Relaxed point defects in Na3NbSe4 (Fdd2)

Each is one defect in a periodic cell, named by the atoms that it adds and removes. Nearby atoms may have rearranged, and its site needn't be the most stable one. Unless it was free, the lattice is the bulk crystal's, which may come from another functional.

Se in place of one Nb atom (Na48Nb15Se65, charge -3), relaxed in r2SCAN+rVV10:
128
Lattice="14.0179 0 -4.0994 0 -14.7618 4.0994 0 0 -16.3977" pbc="T T T"
Se 12.473 -1.609 -18.541
Na 6.964 -0.081 -18.222
Nb 10.572 -0.215 -18.102
Na 11.226 -3.906 -17.129
Na 7.609 -3.712 -16.54
Se 8.54 -8.912 -16.354
Se 9.173 -1.233 -16.435
Se 5.398 -5.679 -16.333
Na 0.244 -0.107 -16.339
Se 4.893 -0.075 -16.243
Nb 10.445 -7.512 -15.972
Se 13.866 -4.695 -15.872
Na 9.64 -11.617 -15.378
Na 4.297 -2.984 -15.182
Se 9.62 -5.395 -15.117
Na 0.629 -3.74 -14.566
Na 13.31 -11.106 -14.517
Se 2.869 -0.257 -14.543
Na 6.987 -7.335 -14.441
Se 12.404 -1.423 -14.386
Se 11.925 -8.461 -14.306
Se 2.008 -6.354 -14.324
Se 7.042 -11.922 -13.949
Nb 13.698 -3.382 -13.887
Se 7.026 -2.639 -13.81
Se 11.308 -12.833 -13.158
Se 2.353 -2.232 -12.986
Na 10.098 -2.727 -12.923
Na 3.629 -8.215 -12.526
Na 10.413 -6.578 -12.502
Na 0.104 -0.128 -12.46
Na 3.59 -12.266 -12.367
Se 5.436 -5.927 -12.358
Se 1.415 -10.031 -12.301
Se 8.553 -8.759 -12.3
Na 13.997 -0.018 -12.291
Na 0.031 -7.532 -12.167
Se 12.589 -4.699 -12.187
Nb 7.274 -10.751 -11.883
Nb 6.724 -3.969 -11.838
Na 3.014 -4.482 -11.139
Na 10.919 -10.219 -11.029
Se 5.143 -10.121 -10.918
Se 8.872 -4.648 -10.931
Na 3.458 -0.735 -10.845
Na 10.519 -14.001 -10.518
Se 1.328 -13.088 -10.284
Se 8.399 -12.117 -10.253
Na 6.906 -7.427 -10.242
Se 5.586 -2.68 -10.161
Se 12.465 -1.584 -10.218
Na 6.889 -0.006 -10.142
Se 11.707 -7.417 -9.882
Se 2.368 -7.278 -9.916
Na 6.36 -14.433 -9.79
Nb 10.57 -0.152 -9.828
Na 11.408 -4.258 -9.27
Se 12.111 -12.037 -8.906
Se 1.829 -2.695 -8.922
Na 2.859 -11.608 -8.435
Na 7.752 -3.738 -8.383
Na 6.363 -11.027 -8.325
Se 8.547 -8.959 -8.195
Se 5.534 -5.799 -8.159
Se 9.074 -1.055 -8.163
Na 0.006 -7.252 -8.111
Se 9.354 -14.691 -7.79
Nb 10.47 -7.577 -7.815
Nb 3.585 -7.167 -7.839
Se 13.988 -4.635 -7.832
Se 4.679 -0.079 -7.807
Se 0.055 -10.139 -7.726
Se 4.986 -13.342 -7.631
Na 9.766 -11.545 -7.201
Na 4.38 -3.142 -7.206
Se 4.353 -9.302 -7.012
Se 9.743 -5.418 -7.019
Na 13.335 -11.177 -6.318
Na 0.739 -3.587 -6.344
Se 1.504 -13.345 -6.164
Na 6.984 -7.49 -6.216
Se 12.503 -1.41 -6.173
Se 11.92 -8.521 -6.129
Se 2.114 -6.245 -6.148
Nb 13.754 -3.418 -5.776
Nb 0.254 -11.371 -5.688
Se 7.051 -2.793 -5.739
Se 7.372 -11.881 -5.592
Na 4.265 -12.1 -5.111
Se 11.381 -12.79 -4.9
Se 2.714 -1.99 -4.906
Na 10.18 -2.759 -4.741
Na 3.609 -8.23 -4.361
Na 10.409 -6.526 -4.338
Se 5.484 -6.023 -4.153
Na 0.009 0.001 -4.19
Se 12.596 -4.738 -4.128
Se 1.404 -10.068 -4.012
Se 8.607 -8.655 -3.987
Na 0.059 -7.515 -3.986
Na 13.96 -7.297 -4.008
Nb 6.78 -4.048 -3.712
Se 9.289 -0.01 -3.744
Nb 7.405 -10.686 -3.562
Na 3.114 -4.585 -2.908
Se 5.14 -10.187 -2.817
Na 10.979 -10.115 -2.785
Se 8.911 -4.627 -2.701
Na 10.652 -13.958 -2.242
Na 3.461 -0.762 -2.217
Se 5.587 -2.728 -2.132
Se 1.518 -13.22 -2.049
Na 6.932 -7.33 -1.961
Na 7.057 -14.633 -1.901
Se 8.491 -12.053 -1.889
Nb 3.452 -14.603 -1.656
Se 2.324 -7.359 -1.717
Se 11.67 -7.299 -1.64
Na 2.671 -10.583 -1.054
Se 1.895 -2.865 -0.779
Se 12.123 -11.941 -0.721
Na 6.268 -10.996 -0.189
Se 4.919 -13.632 -0.018
Se 0.028 -10.145 0.424
Nb 3.521 -7.151 0.374
Se 4.345 -9.275 1.15
Se 1.559 -13.339 1.986
Nb 0.277 -11.377 2.475

Se in place of one Nb atom (Na48Nb15Se65, charge +2, atomic moments summing to 0.6 μB), loosely relaxed in r2SCAN+rVV10:
128
Lattice="14.0179 0 -4.0994 0 -14.7618 4.0994 0 0 -16.3977" pbc="T T T"
Se 12.492 -1.604 -18.6
Na 7.063 -0.234 -18.364
Nb 10.591 -0.201 -18.123
Na 11.347 -4.044 -17.2
Na 7.649 -3.806 -16.538
Se 9.171 -1.263 -16.51
Na 13.892 -0.245 -16.506
Nb 10.461 -7.591 -16.044
Se 9.639 -5.49 -15.166
Na 9.696 -11.331 -14.963
Na 4.272 -3.837 -14.773
Na 13.281 -11.203 -14.492
Na 7.013 -7.473 -14.52
Na 0.692 -3.605 -14.549
Se 11.92 -8.537 -14.371
Se 2.114 -6.265 -14.436
Se 12.364 -1.481 -14.427
Nb 13.77 -3.359 -13.936
Se 6.96 -2.658 -13.939
Se 6.948 -12.126 -13.837
Na 3.945 -11.737 -13.266
Se 2.682 -1.686 -13.262
Se 11.378 -12.873 -13.063
Na 10.106 -2.836 -13.005
Na 3.532 -8.125 -12.561
Na 10.449 -6.603 -12.529
Se 5.415 -5.921 -12.483
Se 8.663 -8.927 -12.447
Na 13.946 -0.039 -12.385
Se 12.627 -4.697 -12.298
Se 1.431 -10.168 -12.151
Na 0.045 -7.513 -12.142
Na 14.015 -7.198 -12.127
Nb 6.729 -3.982 -11.952
Nb 7.286 -10.804 -11.861
Se 0.171 -4.58 -11.861
Se 9.252 -0.093 -11.925
Se 4.6 -14.198 -11.658
Se 5.197 -9.942 -11.006
Se 8.848 -4.66 -10.99
Na 10.873 -10.127 -10.875
Se 2.545 -14.757 -10.79
Na 3.218 -4.68 -10.632
Na 10.444 -14.069 -10.52
Na 3.511 -0.75 -10.481
Na 7.076 -7.337 -10.381
Se 5.531 -2.723 -10.294
Se 12.486 -1.542 -10.313
Se 8.312 -12.156 -10.15
Se 2.304 -7.371 -9.87
Se 11.767 -7.326 -9.89
Nb 10.545 -0.195 -9.889
Na 7.017 -0.35 -9.83
Na 6.562 -14.511 -9.408
Se 1.755 -12.989 -9.353
Na 2.779 -10.242 -9.292
Se 12.197 -12.114 -8.99
Na 11.386 -3.996 -8.985
Se 1.843 -2.59 -8.877
Na 6.336 -10.716 -8.434
Na 7.703 -3.761 -8.396
Se 8.607 -8.931 -8.282
Se 5.496 -5.726 -8.312
Se 9.194 -1.205 -8.152
Se 0.027 -10.1 -7.792
Nb 10.508 -7.534 -7.839
Nb 3.597 -7.108 -7.828
Se 4.767 -0.19 -7.706
Na 9.746 -11.638 -7.429
Se 5.253 -12.976 -7.013
Se 4.379 -9.21 -6.968
Se 9.693 -5.425 -6.984
Na 4.326 -3.515 -6.663
Se 1.575 -13.366 -6.442
Na 13.307 -11.159 -6.339
Na 7.041 -7.27 -6.344
Na 0.679 -3.545 -6.328
Se 12.425 -1.497 -6.332
Se 2.162 -6.132 -6.158
Se 11.927 -8.51 -6.146
Se 7.234 -12.232 -5.922
Nb 0.284 -11.389 -5.81
Nb 13.775 -3.391 -5.737
Se 7.074 -2.785 -5.66
Se 11.211 -12.756 -5.023
Na 10.154 -2.793 -4.764
Se 2.634 -1.935 -4.801
Na 3.671 -12.252 -4.59
Na 3.604 -8.15 -4.354
Se 8.477 -8.909 -4.275
Na 10.399 -6.596 -4.328
Na 0.058 -0.036 -4.251
Se 5.44 -5.938 -4.176
Se 1.427 -10.11 -4.147
Se 12.61 -4.72 -4.106
Na 13.955 -7.281 -4.028
Na 0.06 -7.513 -3.939
Nb 7.169 -10.849 -3.792
Se 0.086 -4.65 -3.649
Nb 6.739 -3.997 -3.626
Se 5.057 -10.25 -2.857
Na 10.843 -10.13 -2.721
Se 8.868 -4.693 -2.703
Na 3.153 -4.638 -2.63
Na 10.622 -13.951 -2.335
Se 1.534 -13.229 -2.204
Na 3.477 -0.741 -2.16
Se 8.358 -12.099 -2.15
Na 7.157 -7.316 -2.129
Se 5.581 -2.685 -1.963
Na 7.036 -14.677 -1.729
Se 2.304 -7.534 -1.727
Se 11.725 -7.326 -1.683
Nb 3.435 -14.622 -1.636
Na 2.662 -10.854 -0.77
Se 12.102 -12.023 -0.671
Se 1.885 -2.715 -0.674
Na 13.671 -14.707 -0.168
Na 6.36 -11.037 -0.184
Se 8.579 -9.026 -0.108
Se 5.462 -5.905 -0.123
Se 4.811 -13.559 0.044
Se 9.357 -14.664 0.321
Nb 3.555 -7.292 0.313
Se 0.005 -10.171 0.494
Se 4.348 -9.401 1.215
Se 1.505 -13.388 2.082
Nb 0.246 -11.402 2.529

Se in place of one Nb atom (Na48Nb15Se65, charge -2, atomic moments summing to 0.6 μB), loosely relaxed in r2SCAN+rVV10:
128
Lattice="14.0179 0 -4.0994 0 -14.7618 4.0994 0 0 -16.3977" pbc="T T T"
Se 12.466 -1.607 -18.542
Na 6.968 -0.085 -18.224
Nb 10.574 -0.201 -18.097
Na 11.247 -3.892 -17.104
Na 7.617 -3.717 -16.537
Se 8.555 -8.932 -16.374
Se 5.402 -5.693 -16.359
Se 9.165 -1.204 -16.426
Se 4.863 -0.091 -16.147
Nb 10.457 -7.522 -15.987
Se 13.928 -4.671 -15.896
Na 9.641 -11.618 -15.374
Na 4.293 -3.038 -15.184
Se 9.628 -5.407 -15.134
Na 13.334 -11.098 -14.511
Na 6.999 -7.331 -14.456
Na 0.624 -3.718 -14.548
Se 12.415 -1.434 -14.402
Se 11.936 -8.462 -14.318
Se 2.026 -6.325 -14.325
Se 3.162 -0.117 -14.207
Se 7.019 -11.946 -13.941
Nb 13.718 -3.381 -13.894
Se 7.019 -2.669 -13.816
Se 11.348 -12.827 -13.158
Se 2.371 -2.148 -12.971
Na 10.102 -2.728 -12.921
Na 3.645 -12.242 -12.476
Na 3.616 -8.221 -12.527
Na 10.407 -6.576 -12.511
Na 0.055 -0.095 -12.46
Se 5.43 -5.939 -12.36
Se 1.415 -10.065 -12.282
Se 8.546 -8.771 -12.325
Na 13.995 -0.018 -12.301
Na 0.054 -7.524 -12.17
Na 14.012 -7.248 -12.209
Se 12.593 -4.698 -12.213
Nb 7.264 -10.751 -11.888
Nb 6.722 -3.986 -11.835
Na 3.047 -4.509 -11.073
Na 10.899 -10.192 -10.985
Se 5.129 -10.128 -10.923
Se 8.868 -4.66 -10.928
Na 3.439 -0.755 -10.667
Na 10.56 -13.989 -10.509
Se 1.423 -13.206 -10.35
Se 8.421 -12.098 -10.263
Na 6.919 -7.431 -10.242
Se 5.581 -2.699 -10.155
Se 12.441 -1.597 -10.244
Na 6.876 -0.043 -10.163
Se 11.709 -7.397 -9.883
Se 2.352 -7.31 -9.92
Nb 10.549 -0.159 -9.85
Na 6.633 -14.463 -9.815
Na 11.416 -4.262 -9.233
Se 12.126 -12.032 -8.905
Se 1.837 -2.686 -8.898
Na 2.815 -11.527 -8.462
Na 6.337 -11.023 -8.366
Na 7.75 -3.77 -8.369
Se 8.55 -8.965 -8.207
Se 5.501 -5.809 -8.169
Se 9.052 -1.065 -8.191
Se 9.332 -14.693 -7.816
Se 4.959 -13.412 -7.751
Nb 10.469 -7.576 -7.816
Nb 3.566 -7.193 -7.844
Se 4.678 -0.06 -7.811
Se 0.053 -10.134 -7.738
Na 9.752 -11.544 -7.185
Na 4.394 -3.14 -7.17
Se 4.348 -9.327 -7.006
Se 9.74 -5.425 -7.001
Na 13.329 -11.162 -6.319
Na 0.74 -3.603 -6.334
Se 1.507 -13.349 -6.195
Na 6.967 -7.484 -6.243
Se 2.104 -6.267 -6.155
Se 12.441 -1.43 -6.224
Se 11.922 -8.515 -6.131
Nb 13.743 -3.384 -5.752
Se 7.274 -11.918 -5.652
Nb 0.259 -11.373 -5.702
Se 7.06 -2.789 -5.719
Na 4.207 -12.109 -5.146
Se 11.368 -12.801 -4.918
Se 2.711 -1.977 -4.91
Na 10.141 -2.76 -4.723
Na 3.614 -8.222 -4.36
Na 10.399 -6.554 -4.322
Na 0.002 -0.021 -4.222
Se 5.469 -6.003 -4.146
Se 12.577 -4.713 -4.123
Se 1.409 -10.07 -4.033
Se 8.584 -8.704 -4.042
Na 0.055 -7.511 -3.986
Na 13.956 -7.252 -4.004
Se 0.018 -4.62 -3.686
Nb 6.766 -4.035 -3.691
Nb 7.361 -10.717 -3.611
Se 5.129 -10.192 -2.82
Na 3.124 -4.565 -2.82
Na 10.954 -10.116 -2.748
Se 8.894 -4.642 -2.694
Na 10.621 -13.956 -2.27
Na 3.451 -0.76 -2.221
Se 1.517 -13.211 -2.059
Se 5.587 -2.696 -2.1
Na 6.975 -7.33 -1.976
Na 7.048 -14.634 -1.902
Se 8.467 -12.058 -1.935
Nb 3.448 -14.59 -1.657
Se 2.319 -7.365 -1.711
Se 11.69 -7.305 -1.65
Na 2.665 -10.58 -1.054
Se 12.146 -11.992 -0.711
Se 1.856 -2.743 -0.708
Na 6.273 -10.995 -0.191
Se 4.912 -13.63 -0.005
Na 0.072 -0.056 -0.034
Se 9.292 -14.747 0.363
Se 0.019 -10.122 0.436
Nb 3.525 -7.158 0.375
Se 4.338 -9.285 1.156
Se 1.555 -13.344 1.963
Nb 0.28 -11.38 2.463

Na in place of one Se atom (Na49Nb16Se63, charge +1), loosely relaxed in r2SCAN+rVV10:
128
Lattice="14.0179 0 -4.0994 0 -14.7618 4.0994 0 0 -16.3977" pbc="T T T"
Se 12.441 -1.734 -18.609
Na 6.977 -0.125 -18.305
Nb 10.567 -0.285 -18.146
Na 11.254 -3.986 -17.077
Na 13.984 -0.109 -16.588
Na 7.698 -3.826 -16.55
Se 9.122 -1.209 -16.455
Se 8.569 -8.999 -16.383
Se 5.415 -5.818 -16.362
Nb 10.456 -7.57 -15.979
Se 13.965 -4.607 -15.956
Se 4.668 -0.081 -16.04
Na 9.66 -11.641 -15.335
Se 9.631 -5.468 -15.106
Na 4.419 -3.24 -15.131
Se 4.36 -9.375 -15.047
Na 13.292 -11.151 -14.556
Na 0.656 -3.717 -14.608
Na 7.023 -7.409 -14.435
Se 12.372 -1.464 -14.435
Se 11.905 -8.509 -14.301
Se 2.097 -6.3 -14.235
Se 7.02 -12.031 -13.864
Nb 13.718 -3.381 -13.923
Se 7.103 -2.733 -13.89
Se 11.371 -12.93 -13.205
Se 2.624 -1.977 -13.14
Na 3.893 -12.011 -12.964
Na 10.167 -2.693 -12.78
Na 10.446 -6.597 -12.476
Na 3.585 -8.17 -12.373
Se 5.431 -5.904 -12.372
Se 1.407 -10.091 -12.274
Se 8.515 -8.763 -12.292
Se 12.662 -4.701 -12.194
Na 0.032 -7.515 -12.056
Se 13.935 -10.15 -11.881
Nb 6.769 -3.983 -11.875
Nb 7.257 -10.752 -11.844
Na 3.045 -4.542 -11.049
Se 5.101 -10.157 -10.905
Na 10.866 -10.113 -10.925
Se 8.881 -4.678 -10.911
Na 10.555 -13.966 -10.556
Na 3.375 -0.728 -10.532
Se 1.474 -13.251 -10.345
Se 5.608 -2.605 -10.279
Se 12.334 -1.508 -10.289
Se 8.428 -12.042 -10.189
Na 6.813 -7.378 -10.217
Na 6.997 -14.585 -10.096
Na 6.895 -0.021 -10.138
Nb 3.401 -14.605 -9.901
Se 2.153 -7.245 -9.858
Nb 10.438 -0.1 -9.863
Se 11.773 -7.387 -9.778
Na 11.538 -4.306 -9.189
Se 1.841 -2.651 -8.956
Se 12.097 -12.05 -8.913
Na 2.634 -10.87 -8.936
Na 7.799 -3.771 -8.375
Na 13.829 -14.656 -8.295
Na 6.266 -10.926 -8.333
Se 4.819 -13.571 -8.232
Se 8.463 -8.874 -8.232
Se 8.996 -1.052 -8.18
Nb 3.741 -7.323 -8.065
Se 5.424 -5.628 -8.014
Na 0.012 -7.269 -7.874
Se 9.235 -14.638 -7.834
Nb 10.42 -7.57 -7.78
Na 13.927 -7.523 -7.636
Na 4.574 -2.741 -7.575
Na 9.667 -11.377 -7.048
Se 9.778 -5.396 -6.948
Se 4.214 -9.351 -6.845
Na 13.3 -11.178 -6.351
Na 0.569 -3.112 -6.385
Se 12.526 -1.631 -6.419
Se 1.501 -13.315 -6.256
Na 6.966 -7.379 -6.181
Se 11.743 -8.649 -6.067
Nb 13.944 -3.509 -5.957
Se 7.016 -11.922 -5.696
Nb 0.213 -11.366 -5.739
Na 3.187 -5.051 -5.678
Se 6.995 -2.811 -5.686
Se 2.939 -2.055 -5.153
Se 11.265 -12.756 -4.903
Na 3.878 -11.868 -4.91
Na 10.252 -2.873 -4.807
Se 12.772 -4.88 -4.39
Na 10.431 -6.622 -4.269
Na 13.788 -14.474 -4.229
Na 3.637 -8.312 -4.157
Na 13.992 -0.113 -4.215
Se 1.34 -10.027 -4.08
Se 8.503 -8.759 -4.066
Se 5.351 -5.987 -4.03
Se 0.543 -4.712 -3.918
Se 4.723 -14.594 -3.819
Se 9.288 -0.059 -3.784
Se 14.002 -10.251 -3.667
Na 13.987 -7.407 -3.698
Nb 7.263 -10.758 -3.617
Nb 6.727 -4.015 -3.65
Se 8.871 -4.676 -2.752
Na 10.904 -10.171 -2.718
Se 5.111 -10.209 -2.645
Na 3.409 -0.865 -2.406
Na 10.608 -14.054 -2.259
Se 1.481 -13.271 -2.124
Na 3.41 -4.821 -2.074
Se 8.456 -12.09 -2.001
Na 7.007 -7.388 -1.964
Se 5.629 -2.68 -1.982
Na 7.057 -14.631 -1.904
Nb 3.47 -14.567 -1.762
Se 11.712 -7.308 -1.638
Se 2.278 -7.554 -1.533
Se 12.168 -12.137 -0.707
Na 2.716 -10.869 -0.727
Se 1.898 -2.713 -0.705
Na 6.348 -11.012 -0.11
Se 4.856 -13.608 -0.035
Nb 3.545 -7.278 0.501
Se 1.593 -13.395 1.97
Nb 0.288 -11.449 2.488

Na in place of one Se atom (Na49Nb16Se63, charge +3), loosely relaxed in r2SCAN+rVV10:
128
Lattice="14.0179 0 -4.0994 0 -14.7618 4.0994 0 0 -16.3977" pbc="T T T"
Se 12.54 -1.706 -18.427
Nb 10.646 -0.276 -18.08
Na 11.23 -4.096 -17.169
Na 7.585 -3.827 -16.633
Se 9.128 -1.267 -16.493
Na 13.92 -0.079 -16.468
Nb 10.405 -7.528 -16.012
Se 13.92 -4.683 -15.845
Se 4.555 -0.487 -15.751
Na 9.678 -11.725 -15.361
Se 9.466 -5.453 -15.185
Na 3.949 -3.872 -15.198
Na 6.985 -7.434 -14.576
Na 0.565 -3.813 -14.478
Se 12.433 -1.36 -14.387
Na 13.007 -10.912 -14.334
Se 11.872 -8.314 -14.273
Se 2.113 -6.36 -14.328
Se 6.766 -2.611 -14.072
Nb 13.684 -3.343 -13.866
Se 7.224 -12.3 -13.827
Na 4.285 -12.028 -13.828
Nb 4.711 -1.108 -13.42
Se 11.441 -12.927 -13.101
Se 2.509 -1.989 -13.019
Na 10.365 -2.485 -12.579
Na 3.642 -8.365 -12.462
Na 10.277 -6.484 -12.529
Se 8.356 -8.771 -12.36
Se 5.399 -5.913 -12.436
Na 0.04 -7.596 -12.172
Se 12.47 -4.583 -12.198
Nb 6.622 -3.925 -11.988
Nb 7.259 -10.85 -11.896
Se 1.394 -10.282 -11.714
Se 13.736 -9.778 -11.689
Na 7.213 -14.284 -11.096
Se 4.979 -10.611 -11.053
Na 2.947 -4.498 -11.055
Se 8.739 -4.439 -10.968
Na 3.107 -12.913 -10.825
Na 10.754 -9.911 -10.658
Se 5.346 -2.424 -10.648
Na 10.648 -13.893 -10.44
Se 12.47 -1.438 -10.281
Na 3.093 -0.66 -10.282
Se 8.52 -11.941 -10.177
Na 7.132 -7.143 -10.235
Na 7.016 -0.065 -10.133
Se 2.425 -7.283 -9.955
Se 11.587 -7.11 -9.861
Nb 10.585 -0.014 -9.853
Se 12.24 -12.019 -8.823
Na 2.381 -10.055 -8.789
Se 1.816 -2.765 -8.819
Na 11.398 -3.775 -8.7
Na 6.331 -10.986 -8.393
Se 5.503 -5.498 -8.359
Na 13.978 -14.614 -8.254
Se 8.541 -8.859 -8.264
Na 0.004 -6.968 -8.284
Na 7.68 -3.574 -8.318
Se 4.975 -13.783 -8.212
Na 14.005 -7.612 -8.239
Se 9.109 -1.035 -8.221
Nb 3.66 -6.972 -7.901
Se 9.352 -14.528 -7.798
Nb 10.432 -7.447 -7.793
Se 4.62 -0.088 -7.8
Se 4.522 -9.083 -7.088
Se 9.597 -5.347 -6.904
Se 1.592 -13.074 -6.673
Na 9.7 -11.046 -6.618
Na 4.227 -3.486 -6.619
Se 12.394 -1.586 -6.378
Na 7.05 -7.193 -6.338
Na 0.575 -3.556 -6.254
Na 13.406 -11.044 -6.236
Se 11.918 -8.492 -6.181
Se 2.143 -6.117 -6.239
Nb 0.246 -11.266 -5.789
Se 6.895 -11.99 -5.702
Nb 13.74 -3.482 -5.723
Se 6.982 -2.646 -5.615
Se 2.522 -1.874 -4.857
Se 11.421 -12.687 -4.831
Na 10.094 -2.895 -4.849
Na 3.887 -12.008 -4.702
Na 3.623 -8.172 -4.423
Se 8.622 -8.864 -4.251
Na 10.382 -6.614 -4.299
Se 5.397 -5.945 -4.245
Na 13.602 -0.165 -4.208
Se 1.515 -10.099 -4.113
Se 12.549 -4.773 -4.092
Na 13.902 -7.361 -3.983
Se 9.533 -0.028 -3.809
Nb 7.288 -10.768 -3.68
Nb 6.694 -4.015 -3.67
Se 0.108 -4.77 -3.603
Se 5.199 -10.043 -2.714
Se 8.822 -4.694 -2.743
Na 3.103 -4.762 -2.593
Na 10.849 -10.15 -2.533
Na 7.067 -0.404 -2.387
Na 10.651 -13.976 -2.312
Na 3.371 -0.946 -2.252
Na 7.058 -7.433 -2.151
Na 7.041 -14.578 -2.063
Se 1.539 -13.118 -2.038
Se 8.46 -12.105 -2.041
Se 5.509 -2.775 -1.98
Se 11.691 -7.326 -1.653
Nb 3.407 -14.568 -1.632
Se 2.258 -7.616 -1.646
Na 2.783 -10.626 -0.996
Se 12.185 -12.13 -0.574
Se 1.803 -2.794 -0.6
Na 6.419 -11.061 -0.172
Se 5.399 -5.955 -0.149
Na 0.026 -14.663 -0.035
Se 8.61 -9.066 -0.025
Se 4.902 -13.646 0.051
Nb 3.53 -7.362 0.378
Se 0.272 -10.257 0.799
Se 4.434 -9.433 1.262
Se 1.708 -13.505 2.605
Nb 0.381 -11.495 2.834

Na in place of one Se atom (Na49Nb16Se63, charge +2, atomic moments summing to 0.8 μB), loosely relaxed in r2SCAN+rVV10:
128
Lattice="14.0179 0 -4.0994 0 -14.7618 4.0994 0 0 -16.3977" pbc="T T T"
Se 12.529 -1.674 -18.463
Nb 10.628 -0.247 -18.091
Na 11.231 -4.066 -17.172
Na 7.601 -3.81 -16.676
Se 9.138 -1.216 -16.462
Nb 10.392 -7.508 -16.013
Se 13.894 -4.694 -15.819
Se 4.596 -0.55 -15.587
Na 9.646 -11.69 -15.361
Na 3.958 -3.715 -15.341
Se 9.483 -5.42 -15.184
Na 6.963 -7.388 -14.539
Na 0.576 -3.783 -14.473
Na 13.052 -10.916 -14.403
Se 2.088 -6.334 -14.359
Se 12.391 -1.38 -14.389
Se 11.864 -8.317 -14.286
Se 6.849 -2.74 -14.101
Se 7.163 -12.22 -13.841
Nb 13.66 -3.343 -13.849
Na 4.165 -11.972 -13.698
Nb 4.846 -1.353 -13.194
Se 11.418 -12.887 -13.146
Se 2.54 -2.156 -12.974
Na 10.282 -2.512 -12.631
Na 3.639 -8.334 -12.467
Na 10.273 -6.477 -12.529
Se 8.34 -8.76 -12.35
Na 14.005 -6.96 -12.388
Se 5.385 -5.961 -12.394
Na 0.032 -0.283 -12.352
Na 0.03 -7.609 -12.223
Se 12.468 -4.575 -12.157
Nb 6.62 -3.968 -11.989
Nb 7.237 -10.834 -11.874
Se 1.421 -10.292 -11.862
Se 13.794 -9.788 -11.753
Na 2.959 -4.458 -11.081
Se 4.977 -10.57 -10.985
Se 8.761 -4.455 -10.967
Na 7.201 -14.394 -10.778
Na 10.785 -9.971 -10.767
Se 5.388 -2.456 -10.566
Na 10.655 -13.893 -10.494
Na 3.495 -13.076 -10.269
Se 12.475 -1.429 -10.278
Na 3.191 -0.653 -10.291
Se 8.538 -11.952 -10.2
Na 7.146 -7.125 -10.222
Na 7.029 -0.066 -10.102
Se 2.403 -7.24 -9.961
Se 11.582 -7.181 -9.89
Nb 10.586 -0.006 -9.861
Na 2.405 -9.997 -8.951
Se 12.297 -12.055 -8.913
Na 11.372 -3.858 -8.848
Se 1.786 -2.715 -8.821
Na 6.348 -11.072 -8.352
Na 7.653 -3.55 -8.392
Na 13.999 -14.654 -8.276
Se 8.515 -8.885 -8.252
Na 14.016 -7.629 -8.266
Se 5.495 -5.516 -8.326
Se 9.106 -1.016 -8.223
Se 5.194 -13.902 -8.089
Nb 3.641 -6.976 -7.896
Se 9.367 -14.525 -7.812
Nb 10.415 -7.475 -7.818
Se 4.64 -0.085 -7.746
Se 4.49 -9.103 -7.113
Se 9.596 -5.36 -6.957
Se 1.653 -13.093 -6.778
Na 4.225 -3.46 -6.638
Na 9.686 -10.982 -6.526
Se 12.349 -1.577 -6.37
Na 13.394 -11.072 -6.302
Na 7.033 -7.222 -6.338
Se 11.909 -8.502 -6.197
Se 2.132 -6.114 -6.224
Na 0.602 -3.528 -6.235
Nb 0.304 -11.291 -5.869
Nb 13.687 -3.476 -5.74
Se 6.985 -2.673 -5.664
Se 6.937 -11.972 -5.641
Na 10.051 -2.88 -4.875
Se 11.41 -12.673 -4.841
Na 3.953 -12.026 -4.754
Se 2.558 -1.879 -4.789
Na 3.622 -8.176 -4.428
Na 10.381 -6.593 -4.338
Se 5.391 -5.947 -4.251
Se 1.54 -10.137 -4.162
Se 8.621 -8.829 -4.22
Na 13.656 -0.135 -4.247
Se 12.519 -4.748 -4.074
Na 13.902 -7.299 -4.022
Se 9.455 -0.031 -3.79
Nb 6.694 -4.014 -3.7
Nb 7.292 -10.736 -3.629
Se 0.043 -4.778 -3.617
Se 8.823 -4.689 -2.767
Se 5.179 -10.032 -2.696
Na 3.058 -4.701 -2.689
Na 10.888 -10.13 -2.582
Na 10.63 -13.967 -2.305
Na 7.03 -0.334 -2.188
Na 7.05 -7.396 -2.146
Na 3.411 -0.865 -2.091
Na 7.043 -14.576 -1.978
Se 1.525 -13.143 -2.049
Se 8.455 -12.079 -1.992
Se 5.507 -2.769 -2.023
Se 2.253 -7.584 -1.678
Se 11.659 -7.296 -1.662
Nb 3.407 -14.565 -1.591
Na 2.732 -10.633 -0.983
Se 12.145 -12.094 -0.598
Se 1.75 -2.77 -0.64
Na 6.381 -11.03 -0.142
Se 5.388 -5.94 -0.139
Na 0.014 -14.687 -0.045
Se 8.57 -9.016 -0.014
Se 4.878 -13.613 0.095
Nb 3.507 -7.341 0.363
Se 0.151 -10.171 0.708
Se 4.361 -9.434 1.259
Se 1.561 -13.474 2.294
Nb 0.315 -11.463 2.712
